Relaxed structures: Rb4MoS4

Shear strain was applied to Rb4MoS4 between [110] and [001]. The strain is the decrease of the right angle between them, in hundredths of a radian. Indices refer to the conventional cell of the ordered crystal (P-43m). Only the atoms relaxed in the strained cells.

Rb4MoS4 (P-43m), +1.2% shear strain between [110] and [001], spin-polarized, relaxed in r2SCAN (VASP):
{"group": "Cm", "cell": {"a": 9.436, "b": 9.436, "c": 6.672, "beta": 90.69}, "sites": [["Mo", "2a", 0.0002, 0.5, 0.5], ["Rb", "2a", 0.208, 0, 0.2076], ["Rb", "2a", 0.2902, 0.5, 0.2102], ["Rb", "4b", 0.0004, 0.2089, 0.7911], ["S", "2a", 0.2016, 0.5, 0.7022], ["S", "2a", 0.3005, 0, 0.6989], ["S", "4b", 0.4994, 0.2005, 0.2995]]}

Rb4MoS4 (P-43m), +1.2% shear strain between [110] and [001], spin-polarized, relaxed in PBEsol (VASP):
{"group": "Cm", "cell": {"a": 9.341, "b": 9.341, "c": 6.605, "beta": 90.69}, "sites": [["Mo", "2a", 0.0002, 0.5, 0.5], ["Rb", "2a", 0.209, 0, 0.2088], ["Rb", "2a", 0.2892, 0.5, 0.2111], ["Rb", "4b", 0.0003, 0.21, 0.7901], ["S", "2a", 0.202, 0.5, 0.7025], ["S", "2a", 0.3001, 0, 0.6993], ["S", "4b", 0.4994, 0.2009, 0.299]]}

Rb4MoS4 (P-43m), +2.4% shear strain between [110] and [001], spin-polarized, relaxed in r2SCAN (VASP):
{"group": "Cm", "cell": {"a": 9.437, "b": 9.436, "c": 6.673, "beta": 91.38}, "sites": [["Mo", "2a", 0.4996, 0, 0.5001], ["Rb", "2a", 0.2107, 0, 0.7884], ["Rb", "2a", 0.2931, 0.5, 0.7935], ["Rb", "4b", 0.4992, 0.291, 0.2089], ["S", "2a", 0.1985, 0.5, 0.3028], ["S", "2a", 0.2974, 0, 0.2962], ["S", "4b", 0.0013, 0.2995, 0.7006]]}

Rb4MoS4 (P-43m), +2.4% shear strain between [110] and [001], spin-polarized, relaxed in PBEsol (VASP):
{"group": "Cm", "cell": {"a": 9.342, "b": 9.341, "c": 6.606, "beta": 91.38}, "sites": [["Mo", "2a", 0.4996, 0, 0.5001], ["Rb", "2a", 0.2116, 0, 0.7876], ["Rb", "2a", 0.292, 0.5, 0.7923], ["Rb", "4b", 0.4994, 0.29, 0.2099], ["S", "2a", 0.1988, 0.5, 0.3023], ["S", "2a", 0.2969, 0, 0.2959], ["S", "4b", 0.0012, 0.2991, 0.701]]}

Rb4MoS4 (P-43m), +3.6% shear strain between [110] and [001], spin-polarized, relaxed in r2SCAN (VASP):
{"group": "Cm", "cell": {"a": 9.437, "b": 9.436, "c": 6.673, "beta": 92.06}, "sites": [["Mo", "2a", 0.4994, 0, 0.5002], ["Rb", "2a", 0.2115, 0, 0.787], ["Rb", "2a", 0.2941, 0.5, 0.7946], ["Rb", "4b", 0.4987, 0.2909, 0.2088], ["S", "2a", 0.1974, 0.5, 0.3044], ["S", "2a", 0.2963, 0, 0.2947], ["S", "4b", 0.0019, 0.2995, 0.7007]]}

Rb4MoS4 (P-43m), +3.6% shear strain between [110] and [001], spin-polarized, relaxed in PBEsol (VASP):
{"group": "Cm", "cell": {"a": 9.343, "b": 9.341, "c": 6.606, "beta": 92.06}, "sites": [["Mo", "2a", 0.4994, 0, 0.5002], ["Rb", "2a", 0.2124, 0, 0.7864], ["Rb", "2a", 0.2931, 0.5, 0.7932], ["Rb", "4b", 0.4991, 0.2899, 0.2098], ["S", "2a", 0.1977, 0.5, 0.304], ["S", "2a", 0.2958, 0, 0.2943], ["S", "4b", 0.0018, 0.2991, 0.7011]]}
